Relaxed structures from a DFT study of rutile TiO2 with 1 Zr for Ti in 8 formula units; (101) film clamped to the lattice of SnO2

They can include metastable forms, forms that only their symmetry keeps from distorting, and reference structures, such as a clean host or a free molecule. Many lattices were held, and may come from another functional. Learned potentials proposed many of the starting structures, and made any amorphous part.

A crystal, started in the rutile structure (16 O, 7 Ti and 1 Zr atoms), relaxed in PBEsol while clamped as a (101) film:
24
Lattice="4.7393 4.7315 -0.2513 4.8052 -4.8065 -0.2505 -4.7793 0.0472 -5.6694" pbc="T T T"
O 1.425 1.482 -5.919
O -1.449 -1.361 -5.722
O 3.891 0.882 -4.718
Ti 2.498 -2.602 -4.648
O 0.913 -0.835 -4.459
Ti 2.297 2.64 -4.542
O 0.9 3.882 -4.493
O -0.926 0.973 -4.402
Ti 4.684 -0.066 -3.268
O 1.495 -3.311 -3.219
O 3.364 -1.422 -3.247
O 1.455 1.499 -3.053
O 3.28 3.3 -3.101
Ti 0.157 0.099 -2.999
O 5.674 -0.872 -1.767
O 3.907 -3.857 -1.719
O 3.864 0.922 -1.742
Zr 2.371 -2.363 -1.627
Ti 2.547 2.269 -1.643
O 0.908 -0.853 -1.548
Ti 9.399 -0.033 -0.529
Ti 4.952 -0.062 -0.282
O 1.506 1.482 -0.171
O 3.326 3.302 -0.219

A crystal, started in the rutile structure (16 O, 7 Ti and 1 Zr atoms), relaxed in r2SCAN+rVV10 while clamped as a (101) film:
24
Lattice="4.7171 4.7135 -0.2264 4.7723 -4.7808 -0.227 -4.7395 0.0453 -5.7225" pbc="T T T"
O 1.426 1.473 -5.94
O -1.42 -1.356 -5.762
Ti 2.488 -2.56 -4.657
O 3.864 0.895 -4.717
Ti 2.3 2.599 -4.552
O 0.928 -0.844 -4.483
O 0.913 3.861 -4.516
O -0.913 0.97 -4.428
Ti 4.671 -0.036 -3.257
O 1.48 -3.3 -3.222
O 3.353 -1.411 -3.246
O 1.452 1.492 -3.058
O 3.277 3.293 -3.104
Ti 0.147 0.085 -3.017
O 3.885 -3.841 -1.705
O 5.657 -0.88 -1.749
O 3.844 0.924 -1.729
Zr 2.362 -2.353 -1.625
O 0.905 -0.847 -1.551
Ti 2.518 2.296 -1.635
Ti 9.38 -0.003 -0.478
Ti 4.91 -0.075 -0.257
O 1.484 1.471 -0.151
O 3.309 3.289 -0.2

A crystal, started in the rutile structure (16 O, 7 Ti and 1 Zr atoms), relaxed in LDA while clamped as a (101) film:
24
Lattice="4.6929 4.6994 -0.2519 4.7351 -4.7496 -0.2514 -4.6934 0.0334 -5.6283" pbc="T T T"
O 1.439 1.463 -5.881
O -1.391 -1.356 -5.677
O 3.848 0.899 -4.687
Ti 2.474 -2.539 -4.617
Ti 2.308 2.584 -4.512
O 0.925 3.846 -4.466
O 0.937 -0.844 -4.428
O -0.893 0.959 -4.382
O 1.471 -3.283 -3.199
O 3.337 -1.401 -3.232
Ti 4.648 -0.02 -3.242
O 3.277 3.283 -3.077
Ti 0.143 0.08 -2.984
O 1.451 1.486 -3.038
O 5.633 -0.873 -1.762
O 3.857 -3.818 -1.72
O 3.823 0.92 -1.729
Zr 2.36 -2.333 -1.621
Ti 2.483 2.29 -1.629
O 0.905 -0.843 -1.523
Ti 9.315 -0.01 -0.525
Ti 4.881 -0.053 -0.287
O 1.471 1.473 -0.171
O 3.292 3.283 -0.21
